Relaxed point defects in MgZnSe6Al2Te2Ga2 (P-3m1)

Each is one defect in a periodic cell, named by the atoms that it adds and removes. Nearby atoms may have rearranged, and its site needn't be the most stable one. Unless it was free, the lattice is the bulk crystal's, which may come from another functional.

Mg in place of one Se atom (Al14Ga14Mg8Se41Te14Zn7, charge +1, atomic moments summing to 0.4 μB), loosely relaxed in r2SCAN+rVV10:
98
Lattice="1.9808 10.2925 0 9.904 3.4308 0 3.9616 0 -26.1692" pbc="T T T"
Mg 13.851 10.312 -26.166
Mg 9.91 3.408 -26.123
Se 7.89 2.287 -24.778
Se 9.918 5.721 -24.776
Se 7.936 9.132 -24.781
Se 13.88 12.584 -24.766
Se 5.901 5.638 -24.68
Se 11.935 9.074 -24.679
Mg 13.865 7.454 -23.922
Al 3.965 1.321 -23.29
Al 7.878 2.368 -22.447
Al 9.937 5.773 -22.441
Al 7.932 9.257 -22.443
Al 13.917 12.71 -22.433
Al 5.953 5.874 -22.305
Al 11.869 9.314 -22.307
Se 5.937 1.208 -21.54
Se 7.932 4.651 -21.463
Se 11.909 4.661 -21.532
Se 9.898 8.062 -21.467
Se 11.876 11.597 -21.48
Se 5.988 8.127 -21.418
Se 13.859 8.25 -21.425
Te 3.964 2.316 -18.01
Te 7.922 2.309 -17.996
Te 5.944 5.749 -17.982
Te 9.91 5.735 -17.996
Te 7.925 9.177 -17.99
Te 11.893 9.177 -17.991
Te 13.866 12.605 -17.989
Ga 3.972 4.585 -16.697
Ga 7.932 4.589 -16.702
Ga 11.904 4.596 -16.702
Ga 5.951 8.031 -16.691
Ga 9.913 8.022 -16.712
Ga 7.924 11.461 -16.7
Ga 11.892 11.457 -16.697
Se 3.961 4.582 -14.375
Se 7.917 4.583 -14.38
Se 11.881 4.585 -14.379
Se 5.93 8.01 -14.369
Se 9.894 8.014 -14.388
Se 7.908 11.446 -14.377
Se 11.878 11.447 -14.375
Zn 5.952 3.427 -13.057
Zn 9.905 3.441 -13.083
Zn 3.959 6.852 -13.061
Zn 7.922 6.861 -13.083
Zn 11.882 6.87 -13.098
Zn 5.935 10.285 -13.062
Zn 9.891 10.295 -13.111
Se 3.963 2.28 -11.763
Se 7.932 2.275 -11.765
Se 5.948 5.707 -11.759
Se 9.91 5.713 -11.768
Se 3.96 9.137 -11.76
Se 7.924 9.139 -11.764
Se 11.88 9.14 -11.767
Ga 9.886 5.7 -9.452
Ga 11.865 9.131 -9.452
Ga 3.946 2.27 -9.448
Ga 7.905 2.27 -9.449
Ga 5.929 5.699 -9.443
Ga 3.947 9.133 -9.444
Ga 7.91 9.134 -9.449
Te 1.971 1.124 -8.152
Te 3.95 4.553 -8.151
Te 9.893 7.979 -8.152
Te 11.875 11.41 -8.15
Te 7.914 4.549 -8.15
Te 5.936 7.984 -8.15
Te 7.914 11.413 -8.149
Se 3.961 2.251 -4.701
Se 1.954 5.675 -4.694
Se 5.97 5.704 -4.739
Se 9.901 5.715 -4.686
Se 3.939 9.147 -4.74
Se 7.962 9.133 -4.681
Se 9.897 12.569 -4.692
Al 3.981 4.557 -3.775
Al 5.941 7.999 -3.786
Al 1.973 1.123 -3.712
Al 7.936 4.556 -3.697
Al 7.93 11.416 -3.683
Al 11.885 11.405 -3.736
Al 9.909 7.964 -3.641
Se 4.08 4.623 -1.474
Se 5.855 8.082 -1.484
Se 1.931 1.127 -1.392
Se 7.958 4.536 -1.379
Se 1.974 7.897 -1.433
Se 7.912 11.42 -1.38
Se 9.896 7.927 -1.296
Mg 2.198 3.441 -0.238
Mg 7.703 6.856 -0.236
Mg 1.989 10.135 -0.094
Mg 3.985 6.854 -0.016
Mg 5.925 10.304 -0.01

Mg in place of one Se atom (Al14Ga14Mg8Se41Te14Zn7, charge -1, atomic moments summing to 0.4 μB), loosely relaxed in r2SCAN+rVV10:
98
Lattice="1.9808 10.2925 0 9.904 3.4308 0 3.9616 0 -26.1692" pbc="T T T"
Mg 9.861 3.406 -26.067
Mg 7.891 6.851 -26.084
Mg 13.842 10.273 -26.082
Mg 3.943 0.02 -26.019
Mg 5.897 3.385 -25.985
Mg 11.869 6.835 -26.048
Mg 9.866 10.288 -26.048
Se 5.914 5.705 -24.712
Se 9.861 5.695 -24.737
Se 7.913 9.133 -24.684
Se 11.859 9.136 -24.712
Se 13.847 12.556 -24.725
Se 7.908 2.254 -24.645
Se 13.81 5.707 -24.61
Al 9.823 5.625 -22.439
Al 5.897 5.68 -22.406
Al 11.893 9.13 -22.409
Al 8.059 9.181 -22.362
Al 13.916 12.538 -22.424
Al 7.897 2.082 -22.309
Al 3.933 2.194 -22.243
Se 5.978 7.962 -21.454
Se 7.87 4.548 -21.439
Se 11.72 4.486 -21.427
Se 9.975 7.878 -21.438
Se 13.816 8.049 -21.405
Se 12.003 11.394 -21.424
Mg 5.864 1.12 -20.71
Te 3.995 2.35 -18.087
Te 7.94 2.341 -18.103
Te 5.966 5.789 -18.116
Te 9.929 5.776 -18.118
Te 7.952 9.238 -18.102
Te 11.924 9.197 -18.115
Te 13.872 12.639 -18.115
Ga 5.98 1.209 -16.765
Ga 11.895 4.614 -16.809
Ga 4.008 4.652 -16.796
Ga 7.951 4.653 -16.819
Ga 9.967 8.046 -16.823
Ga 5.943 8.067 -16.83
Ga 11.924 11.462 -16.814
Se 3.978 4.6 -14.467
Se 7.937 4.595 -14.49
Se 11.906 4.609 -14.48
Se 5.966 8.046 -14.498
Se 9.91 8.045 -14.492
Se 11.901 11.466 -14.485
Se 7.943 11.468 -14.448
Zn 5.967 3.448 -13.153
Zn 9.929 3.451 -13.191
Zn 3.992 6.874 -13.174
Zn 7.945 6.876 -13.196
Zn 11.892 6.884 -13.162
Zn 5.954 10.301 -13.156
Zn 9.935 10.312 -13.151
Se 5.963 5.727 -11.856
Se 9.916 5.724 -11.862
Se 3.976 9.147 -11.859
Se 7.942 9.149 -11.852
Se 3.972 2.294 -11.846
Se 7.95 2.297 -11.846
Se 11.905 9.154 -11.848
Ga 3.943 2.28 -9.521
Ga 7.904 2.279 -9.519
Ga 5.915 5.711 -9.528
Ga 9.88 5.71 -9.532
Ga 3.941 9.137 -9.53
Ga 7.905 9.141 -9.524
Ga 11.861 9.141 -9.519
Te 1.965 1.126 -8.237
Te 3.944 4.561 -8.225
Te 7.905 4.565 -8.231
Te 5.928 7.992 -8.229
Te 9.89 7.986 -8.224
Te 7.91 11.419 -8.221
Te 11.874 11.423 -8.221
Se 9.885 12.575 -4.65
Se 3.94 2.281 -4.646
Se 1.96 5.713 -4.643
Se 5.919 5.708 -4.641
Se 9.886 5.713 -4.643
Se 7.91 9.139 -4.649
Se 3.946 9.15 -4.642
Al 1.964 1.139 -3.598
Al 3.942 4.56 -3.601
Al 7.909 4.565 -3.607
Al 5.93 7.995 -3.611
Al 9.891 7.993 -3.601
Al 7.909 11.425 -3.618
Al 11.873 11.428 -3.612
Se 1.947 1.139 -1.32
Se 3.91 4.544 -1.326
Se 7.895 4.559 -1.332
Se 1.956 8.013 -1.336
Se 5.92 7.994 -1.337
Se 9.881 7.977 -1.323
Se 7.889 11.419 -1.341

Mg in place of one Te atom (Al14Ga14Mg8Se42Te13Zn7, charge +2), relaxed in r2SCAN+rVV10:
98
Lattice="1.9808 10.2925 0 9.904 3.4308 0 3.9616 0 -26.1692" pbc="T T T"
Mg 5.961 3.445 -26.13
Mg 9.901 3.43 -26.057
Mg 11.87 6.872 -26.128
Mg 5.949 10.276 -26.13
Mg 9.916 10.293 -26.056
Mg 13.867 10.303 -26.059
Mg 7.926 6.866 -26.034
Se 13.871 5.719 -24.787
Se 7.904 2.284 -24.62
Se 5.934 5.7 -24.622
Se 9.932 5.72 -24.615
Se 11.907 9.134 -24.622
Se 7.92 9.174 -24.612
Se 13.878 12.606 -24.625
Al 3.951 2.293 -22.547
Al 11.826 9.164 -22.351
Al 13.874 12.53 -22.355
Al 7.955 2.332 -22.349
Al 5.977 5.691 -22.349
Al 9.893 5.78 -22.342
Al 7.869 9.118 -22.339
Se 5.844 1.2 -21.341
Se 7.956 4.586 -21.314
Se 11.98 4.621 -21.347
Se 13.854 7.892 -21.343
Se 5.921 7.959 -21.314
Se 9.876 8.039 -21.305
Se 11.882 11.436 -21.319
Mg 3.979 2.249 -19.202
Te 7.896 2.272 -18.089
Te 5.956 5.601 -18.082
Te 9.993 5.772 -18.086
Te 7.801 9.125 -18.104
Te 11.992 9.168 -18.089
Te 13.872 12.692 -18.083
Ga 5.706 1.241 -16.904
Ga 3.962 4.293 -16.866
Ga 7.997 4.548 -16.777
Ga 12.084 4.723 -16.836
Ga 5.852 7.927 -16.789
Ga 9.9 8.108 -16.825
Ga 11.89 11.47 -16.727
Se 3.961 4.539 -14.573
Se 7.9 11.454 -14.607
Se 7.953 4.562 -14.466
Se 11.915 4.592 -14.547
Se 5.902 7.99 -14.479
Se 9.911 8.031 -14.511
Se 11.888 11.465 -14.425
Zn 5.966 10.344 -13.252
Zn 5.889 3.422 -13.246
Zn 11.936 6.822 -13.211
Zn 7.915 6.863 -13.232
Zn 3.978 6.953 -13.005
Zn 9.972 10.223 -13.045
Zn 9.818 3.414 -12.947
Se 7.85 2.235 -11.866
Se 3.978 2.276 -11.88
Se 5.938 5.699 -11.906
Se 9.913 5.736 -11.899
Se 7.914 9.145 -11.926
Se 11.946 9.111 -11.872
Se 3.97 9.223 -11.85
Ga 5.911 5.706 -9.566
Ga 9.901 5.708 -9.559
Ga 7.903 9.154 -9.58
Ga 3.95 2.279 -9.545
Ga 7.889 2.259 -9.522
Ga 11.891 9.139 -9.526
Ga 3.937 9.168 -9.51
Te 7.911 4.565 -8.287
Te 5.938 7.991 -8.284
Te 9.887 7.996 -8.288
Te 1.972 1.154 -8.233
Te 3.964 4.557 -8.242
Te 7.899 11.406 -8.24
Te 11.876 11.423 -8.246
Se 3.98 2.299 -4.59
Se 1.995 5.724 -4.598
Se 5.946 5.731 -4.596
Se 9.91 5.723 -4.596
Se 3.965 9.148 -4.598
Se 7.922 9.161 -4.589
Se 9.909 12.573 -4.594
Al 1.998 1.143 -3.599
Al 3.977 4.579 -3.578
Al 7.929 4.571 -3.598
Al 5.95 8.01 -3.579
Al 9.915 8.013 -3.597
Al 7.935 11.438 -3.565
Al 11.895 11.433 -3.58
Se 2 1.139 -1.302
Se 3.979 4.592 -1.275
Se 7.909 4.566 -1.302
Se 1.986 7.988 -1.276
Se 5.924 8.017 -1.275
Se 9.902 8.026 -1.302
Se 7.923 11.44 -1.262

Mg in place of one Te atom (Al14Ga14Mg8Se42Te13Zn7, charge -2), loosely relaxed in r2SCAN+rVV10:
98
Lattice="1.9808 10.2925 0 9.904 3.4308 0 3.9616 0 -26.1692" pbc="T T T"
Mg 9.881 3.434 -26.161
Mg 13.858 10.297 -26.164
Mg 5.87 3.4 -26.022
Mg 13.851 3.494 -26.018
Mg 11.922 6.827 -26.013
Se 7.922 2.28 -24.78
Se 5.936 5.74 -24.788
Se 9.87 5.702 -24.774
Se 7.92 9.11 -24.8
Se 11.845 9.179 -24.8
Se 13.844 12.57 -24.772
Se 13.86 5.723 -24.456
Al 7.939 2.286 -22.478
Al 9.854 5.643 -22.472
Al 5.892 5.802 -22.488
Al 8.006 9.072 -22.503
Al 11.822 9.241 -22.502
Al 13.84 12.581 -22.47
Al 3.972 2.325 -22.029
Se 7.826 4.571 -21.489
Se 9.936 7.92 -21.499
Se 5.964 8.047 -21.494
Se 13.794 8.25 -21.489
Se 8.096 11.28 -21.488
Se 11.866 11.488 -21.462
Se 11.738 4.487 -21.438
Mg 4.456 2.473 -19.077
Te 7.845 2.208 -17.958
Te 9.995 5.719 -17.953
Te 7.845 8.975 -18.042
Te 11.9 9.286 -17.963
Te 5.721 5.409 -17.922
Te 13.983 12.89 -17.911
Ga 5.449 1.134 -16.869
Ga 7.936 4.526 -16.762
Ga 5.835 7.867 -16.777
Ga 9.879 8.049 -16.77
Ga 3.576 4.128 -16.688
Ga 12.487 5.141 -16.726
Ga 11.951 11.617 -16.708
Se 7.958 11.385 -14.49
Se 3.954 4.601 -14.39
Se 7.934 4.557 -14.407
Se 11.934 4.611 -14.448
Se 5.931 7.973 -14.425
Se 9.935 7.996 -14.425
Se 11.917 11.482 -14.372
Zn 5.923 3.368 -13.271
Zn 5.984 10.363 -13.264
Zn 7.93 6.86 -13.172
Zn 9.925 10.253 -13.166
Zn 11.994 6.802 -13.149
Zn 9.873 3.41 -13.022
Zn 3.991 6.904 -13.035
Se 7.895 2.245 -11.788
Se 5.957 5.687 -11.792
Se 9.931 5.708 -11.8
Se 7.926 9.131 -11.813
Se 11.902 9.127 -11.777
Se 4.001 9.188 -11.773
Se 4.014 2.266 -11.739
Ga 7.891 2.264 -9.475
Ga 5.907 5.706 -9.485
Ga 9.887 5.689 -9.487
Ga 3.946 9.148 -9.461
Ga 7.902 9.125 -9.504
Ga 11.863 9.138 -9.468
Ga 3.952 2.277 -9.443
Te 7.9 4.553 -8.183
Te 5.934 7.985 -8.172
Te 9.884 7.972 -8.183
Te 7.917 11.391 -8.155
Te 11.873 11.422 -8.166
Te 1.962 1.131 -8.15
Te 3.947 4.565 -8.148
Se 3.943 2.281 -4.693
Se 1.964 5.719 -4.681
Se 5.944 5.709 -4.683
Se 9.898 5.725 -4.67
Se 7.931 9.141 -4.693
Se 3.959 9.156 -4.682
Se 9.899 12.601 -4.692
Al 1.972 1.141 -3.651
Al 3.956 4.569 -3.676
Al 5.946 7.999 -3.677
Al 7.923 11.434 -3.7
Al 11.878 11.438 -3.673
Al 7.928 4.578 -3.643
Al 9.902 8 -3.643
Se 1.938 1.156 -1.362
Se 3.91 4.545 -1.396
Se 7.929 4.587 -1.352
Se 1.963 8.047 -1.395
Se 5.963 7.975 -1.398
Se 9.886 7.982 -1.353
Se 7.905 11.438 -1.418
Mg 3.948 6.85 -0.033
Mg 5.912 10.282 -0.012

Mg in place of one Te atom (Al14Ga14Mg8Se42Te13Zn7, charge +1, atomic moments summing to 0.6 μB), loosely relaxed in r2SCAN+rVV10:
98
Lattice="1.9808 10.2925 0 9.904 3.4308 0 3.9616 0 -26.1692" pbc="T T T"
Mg 5.965 3.443 -26.113
Mg 11.875 6.869 -26.112
Mg 5.951 10.274 -26.114
Mg 13.871 10.3 -26.052
Mg 9.906 3.428 -26.049
Mg 7.929 6.865 -26.031
Mg 9.917 10.292 -26.049
Se 13.876 5.716 -24.774
Se 7.913 2.283 -24.621
Se 5.94 5.701 -24.627
Se 9.93 5.717 -24.622
Se 11.909 9.135 -24.631
Se 7.924 9.167 -24.616
Se 13.883 12.599 -24.631
Al 3.948 2.292 -22.525
Al 11.848 9.157 -22.351
Al 13.882 12.543 -22.351
Al 7.961 2.322 -22.341
Al 5.972 5.684 -22.345
Al 9.903 5.761 -22.34
Al 7.887 9.111 -22.334
Se 5.863 1.187 -21.355
Se 11.972 4.612 -21.356
Se 13.858 7.902 -21.353
Se 7.954 4.58 -21.317
Se 5.929 7.957 -21.325
Se 9.896 8.026 -21.32
Se 11.898 11.433 -21.328
Mg 4.194 2.149 -19.032
Te 7.965 2.258 -18.087
Te 9.924 5.787 -18.058
Te 7.827 9.02 -18.126
Te 5.793 5.475 -18.016
Te 11.955 9.245 -18.047
Te 13.965 12.876 -18.016
Ga 5.738 1.178 -17.005
Ga 3.685 4.107 -16.81
Ga 7.926 4.54 -16.787
Ga 12.167 5.07 -16.798
Ga 5.84 7.896 -16.818
Ga 9.886 8.12 -16.822
Ga 11.978 11.573 -16.733
Se 7.919 11.433 -14.663
Se 3.929 4.575 -14.531
Se 7.932 4.556 -14.463
Se 11.892 4.61 -14.527
Se 5.906 7.986 -14.492
Se 9.9 8.024 -14.5
Se 11.902 11.483 -14.423
Zn 5.981 10.355 -13.356
Zn 5.879 3.402 -13.338
Zn 11.956 6.82 -13.229
Zn 7.901 6.853 -13.219
Zn 9.946 10.234 -13.101
Zn 9.835 3.405 -12.97
Zn 3.965 6.95 -13.023
Se 7.85 2.238 -11.882
Se 3.997 2.261 -11.881
Se 5.924 5.688 -11.9
Se 9.908 5.731 -11.884
Se 7.903 9.146 -11.928
Se 11.918 9.121 -11.859
Se 3.986 9.222 -11.846
Ga 3.957 2.277 -9.557
Ga 5.907 5.711 -9.57
Ga 9.886 5.709 -9.554
Ga 7.896 9.153 -9.59
Ga 7.886 2.257 -9.547
Ga 11.877 9.146 -9.525
Ga 3.935 9.166 -9.515
Te 7.9 4.555 -8.28
Te 5.937 7.993 -8.274
Te 9.876 7.999 -8.276
Te 1.971 1.156 -8.235
Te 3.958 4.558 -8.245
Te 7.905 11.404 -8.239
Te 11.867 11.432 -8.239
Se 3.977 2.299 -4.594
Se 1.994 5.723 -4.6
Se 5.947 5.73 -4.598
Se 9.912 5.723 -4.599
Se 3.968 9.15 -4.599
Se 7.924 9.161 -4.591
Se 9.91 12.576 -4.592
Al 1.998 1.144 -3.597
Al 3.976 4.579 -3.581
Al 7.931 4.574 -3.597
Al 5.952 8.009 -3.581
Al 9.915 8.012 -3.596
Al 7.934 11.439 -3.569
Al 11.898 11.434 -3.584
Se 2 1.139 -1.301
Se 3.981 4.589 -1.279
Se 7.914 4.566 -1.302
Se 1.988 7.988 -1.282
Se 5.929 8.015 -1.279
Se 9.906 8.022 -1.302
Se 7.926 11.439 -1.268

Mg in place of one Te atom (Al14Ga14Mg8Se42Te13Zn7, charge -1, atomic moments summing to 0.4 μB), loosely relaxed in r2SCAN+rVV10:
98
Lattice="1.9808 10.2925 0 9.904 3.4308 0 3.9616 0 -26.1692" pbc="T T T"
Mg 5.925 3.428 -26.129
Mg 9.886 3.429 -26.128
Mg 13.848 3.43 -26.129
Mg 7.907 6.859 -26.133
Mg 11.869 6.856 -26.128
Mg 9.882 10.291 -26.131
Mg 13.847 10.291 -26.134
Se 7.904 2.287 -24.724
Se 5.925 5.713 -24.737
Se 9.888 5.715 -24.73
Se 13.853 5.715 -24.72
Se 7.904 9.142 -24.729
Se 11.862 9.151 -24.744
Se 13.852 12.576 -24.736
Al 3.926 2.287 -22.421
Al 7.92 2.309 -22.427
Al 5.925 5.73 -22.441
Al 9.88 5.717 -22.433
Al 7.915 9.105 -22.431
Al 11.834 9.188 -22.449
Al 13.841 12.57 -22.441
Se 5.921 1.134 -21.435
Se 7.895 4.583 -21.424
Se 11.859 4.559 -21.443
Se 5.914 7.989 -21.429
Se 9.895 7.991 -21.427
Se 13.826 8.008 -21.447
Se 11.863 11.456 -21.42
Mg 4.598 2.606 -18.91
Te 7.869 8.986 -18.066
Te 7.922 2.191 -17.988
Te 9.985 5.725 -17.991
Te 11.936 9.278 -17.974
Te 5.73 5.392 -17.914
Te 14.01 12.912 -17.931
Ga 5.533 1.147 -16.895
Ga 7.954 4.501 -16.77
Ga 5.864 7.893 -16.783
Ga 9.897 8.059 -16.785
Ga 12.375 5.16 -16.721
Ga 12.011 11.612 -16.711
Ga 3.554 4.121 -16.635
Se 7.949 11.391 -14.524
Se 3.947 4.604 -14.369
Se 7.935 4.551 -14.423
Se 11.914 4.605 -14.448
Se 5.929 7.963 -14.441
Se 9.938 7.998 -14.448
Se 11.918 11.475 -14.384
Zn 5.919 3.374 -13.263
Zn 5.984 10.35 -13.293
Zn 7.934 6.859 -13.186
Zn 9.926 10.243 -13.156
Zn 11.987 6.791 -13.129
Zn 9.866 3.4 -13.008
Zn 3.978 6.907 -13.008
Se 4.018 2.249 -11.759
Se 7.888 2.238 -11.812
Se 5.957 5.687 -11.808
Se 9.921 5.708 -11.813
Se 7.923 9.127 -11.84
Se 11.892 9.124 -11.781
Se 4 9.189 -11.785
Ga 3.951 2.272 -9.458
Ga 7.885 2.261 -9.496
Ga 5.903 5.704 -9.498
Ga 9.883 5.694 -9.496
Ga 3.941 9.148 -9.47
Ga 7.896 9.127 -9.524
Ga 11.857 9.138 -9.469
Te 1.959 1.134 -8.164
Te 7.897 4.548 -8.204
Te 3.944 4.561 -8.165
Te 5.932 7.986 -8.193
Te 9.874 7.976 -8.196
Te 7.915 11.388 -8.173
Te 11.864 11.426 -8.181
Se 3.954 2.291 -4.675
Se 1.971 5.719 -4.68
Se 5.932 5.722 -4.677
Se 9.895 5.721 -4.668
Se 3.95 9.15 -4.675
Se 7.913 9.151 -4.672
Se 9.894 12.582 -4.672
Al 1.978 1.14 -3.664
Al 3.956 4.574 -3.664
Al 7.915 4.574 -3.663
Al 5.936 8.003 -3.663
Al 9.899 8.006 -3.662
Al 7.917 11.434 -3.662
Al 11.878 11.431 -3.664
Se 1.962 1.142 -1.371
Se 3.943 4.571 -1.37
Se 7.904 4.572 -1.371
Se 1.963 8.005 -1.371
Se 5.926 8.003 -1.37
Se 9.885 8.003 -1.37
Se 7.903 11.437 -1.37

Zn in place of one Se atom (Al14Ga14Mg7Se41Te14Zn8, charge +2), relaxed in r2SCAN+rVV10:
98
Lattice="1.9808 10.2925 0 9.904 3.4308 0 3.9616 0 -26.1692" pbc="T T T"
Mg 9.929 10.318 -26.118
Se 5.954 5.692 -24.77
Se 7.92 9.136 -24.771
Se 11.946 9.141 -24.761
Se 7.849 2.307 -24.748
Se 10.024 5.681 -24.659
Se 13.924 12.706 -24.655
Zn 12.396 4.879 -24.357
Al 3.915 2.268 -22.562
Al 7.876 9.131 -22.451
Al 7.876 2.274 -22.433
Al 5.907 5.697 -22.449
Al 11.856 9.112 -22.444
Al 9.851 5.695 -22.296
Al 13.82 12.553 -22.294
Se 5.875 1.133 -21.507
Se 13.841 7.95 -21.498
Se 7.859 4.543 -21.421
Se 5.928 7.963 -21.429
Se 9.867 8.01 -21.437
Se 11.823 11.388 -21.446
Se 11.817 4.535 -21.318
Te 3.966 2.301 -18.001
Te 7.928 2.297 -18.008
Te 5.941 5.728 -18.002
Te 9.905 5.73 -17.998
Te 7.928 9.165 -18.007
Te 11.897 9.161 -18.008
Te 13.867 12.59 -18.001
Ga 3.971 4.578 -16.697
Ga 7.929 4.576 -16.707
Ga 11.898 4.581 -16.706
Ga 5.956 8.01 -16.708
Ga 9.917 8.018 -16.712
Ga 7.936 11.444 -16.705
Ga 11.894 11.439 -16.704
Se 3.959 4.578 -14.381
Se 7.919 4.581 -14.391
Se 11.88 4.583 -14.389
Se 5.934 8.007 -14.39
Se 9.896 8.015 -14.394
Se 7.915 11.444 -14.388
Se 11.881 11.441 -14.387
Zn 5.951 3.429 -13.068
Zn 9.907 3.437 -13.082
Zn 3.964 6.854 -13.07
Zn 7.923 6.863 -13.086
Zn 11.88 6.871 -13.085
Zn 5.939 10.286 -13.086
Zn 9.894 10.296 -13.093
Se 3.965 2.281 -11.779
Se 7.933 2.281 -11.778
Se 5.951 5.712 -11.773
Se 9.91 5.716 -11.782
Se 3.965 9.141 -11.774
Se 7.926 9.142 -11.776
Se 11.883 9.147 -11.774
Ga 3.95 2.278 -9.462
Ga 7.906 2.281 -9.46
Ga 5.934 5.712 -9.454
Ga 9.893 5.709 -9.464
Ga 3.95 9.144 -9.456
Ga 7.913 9.144 -9.458
Ga 11.871 9.142 -9.457
Te 1.977 1.135 -8.162
Te 3.957 4.56 -8.163
Te 7.922 4.561 -8.164
Te 5.938 7.995 -8.157
Te 9.897 7.987 -8.164
Te 7.918 11.423 -8.159
Te 11.877 11.425 -8.16
Se 3.991 2.288 -4.689
Se 2.006 5.706 -4.741
Se 6.017 5.729 -4.688
Se 9.918 5.718 -4.691
Se 3.979 9.189 -4.737
Se 7.968 9.179 -4.693
Se 9.912 12.635 -4.667
Al 4.01 4.589 -3.766
Al 5.965 8.033 -3.775
Al 11.91 11.437 -3.805
Al 2.003 1.163 -3.709
Al 9.941 8.002 -3.732
Al 7.955 11.453 -3.684
Al 7.979 4.602 -3.639
Se 4.091 4.639 -1.45
Se 1.964 7.883 -1.49
Se 5.834 8.102 -1.462
Se 1.999 1.194 -1.376
Se 9.939 7.958 -1.399
Se 7.952 11.426 -1.368
Se 7.979 4.603 -1.27
Mg 7.793 7.064 -0.252
Mg 2.112 10.09 -0.261
Mg 2.147 3.537 -0.187
Mg 9.926 10.25 -0.05
Mg 5.901 3.373 0.002
Mg 3.947 6.878 -0.041

Zn in place of one Se atom (Al14Ga14Mg7Se41Te14Zn8, charge -2), relaxed in r2SCAN+rVV10:
98
Lattice="1.9808 10.2925 0 9.904 3.4308 0 3.9616 0 -26.1692" pbc="T T T"
Mg 9.881 3.42 -26.057
Mg 7.908 6.873 -26.062
Mg 11.885 6.858 -26.064
Mg 13.856 10.29 -26.074
Mg 3.985 0.02 -25.962
Mg 5.929 3.388 -25.957
Mg 9.86 10.311 -25.954
Se 5.92 5.705 -24.706
Se 9.893 5.719 -24.742
Se 11.877 9.16 -24.702
Se 13.87 12.57 -24.711
Se 7.952 2.313 -24.627
Se 13.807 5.737 -24.638
Se 7.917 9.094 -24.639
Al 5.87 5.663 -22.397
Al 9.883 5.717 -22.439
Al 11.85 9.207 -22.393
Al 13.912 12.557 -22.402
Al 3.946 2.248 -22.259
Al 7.929 9.157 -22.258
Al 7.879 2.305 -22.244
Zn 5.927 1.135 -21.516
Se 11.754 4.523 -21.434
Se 7.928 4.699 -21.425
Se 5.909 7.888 -21.423
Se 9.981 7.926 -21.425
Se 13.761 8.05 -21.421
Se 11.977 11.471 -21.425
Te 3.99 2.313 -18.146
Te 7.956 2.311 -18.141
Te 5.965 5.745 -18.097
Te 9.929 5.743 -18.104
Te 7.952 9.17 -18.141
Te 11.905 9.168 -18.089
Te 13.89 12.606 -18.108
Ga 7.959 11.455 -16.85
Ga 3.992 4.584 -16.82
Ga 7.954 4.585 -16.828
Ga 11.926 4.598 -16.832
Ga 5.976 8.034 -16.832
Ga 9.923 8.021 -16.815
Ga 11.917 11.456 -16.822
Se 3.974 4.578 -14.481
Se 7.94 4.58 -14.489
Se 11.905 4.593 -14.493
Se 5.958 8.018 -14.492
Se 9.91 8.018 -14.477
Se 7.934 11.449 -14.511
Se 11.895 11.446 -14.484
Zn 5.966 3.432 -13.199
Zn 9.924 3.434 -13.204
Zn 3.981 6.858 -13.19
Zn 7.939 6.866 -13.195
Zn 11.899 6.87 -13.179
Zn 5.952 10.293 -13.203
Zn 9.909 10.299 -13.195
Se 3.982 2.28 -11.858
Se 7.939 2.28 -11.857
Se 5.959 5.712 -11.858
Se 9.92 5.709 -11.858
Se 3.976 9.14 -11.859
Se 7.933 9.146 -11.855
Se 11.896 9.144 -11.85
Ga 3.948 2.273 -9.533
Ga 7.905 2.269 -9.531
Ga 5.915 5.703 -9.533
Ga 9.886 5.701 -9.531
Ga 3.942 9.132 -9.534
Ga 7.906 9.134 -9.529
Ga 11.865 9.13 -9.525
Te 1.972 1.121 -8.237
Te 3.946 4.55 -8.226
Te 7.906 4.555 -8.238
Te 5.929 7.983 -8.233
Te 9.892 7.979 -8.227
Te 7.911 11.412 -8.227
Te 11.874 11.413 -8.23
Se 3.952 2.29 -4.637
Se 1.98 5.725 -4.647
Se 5.938 5.723 -4.64
Se 9.909 5.717 -4.635
Se 3.962 9.163 -4.634
Se 7.923 9.155 -4.648
Se 9.897 12.582 -4.646
Al 1.985 1.146 -3.575
Al 3.962 4.575 -3.597
Al 7.924 4.573 -3.6
Al 5.948 8.008 -3.599
Al 9.905 8.006 -3.605
Al 7.923 11.438 -3.601
Al 11.887 11.437 -3.606
Se 1.971 1.144 -1.297
Se 3.931 4.568 -1.327
Se 7.921 4.562 -1.331
Se 1.969 8.024 -1.334
Se 5.936 8.024 -1.33
Se 9.907 7.995 -1.334
Se 7.894 11.426 -1.329
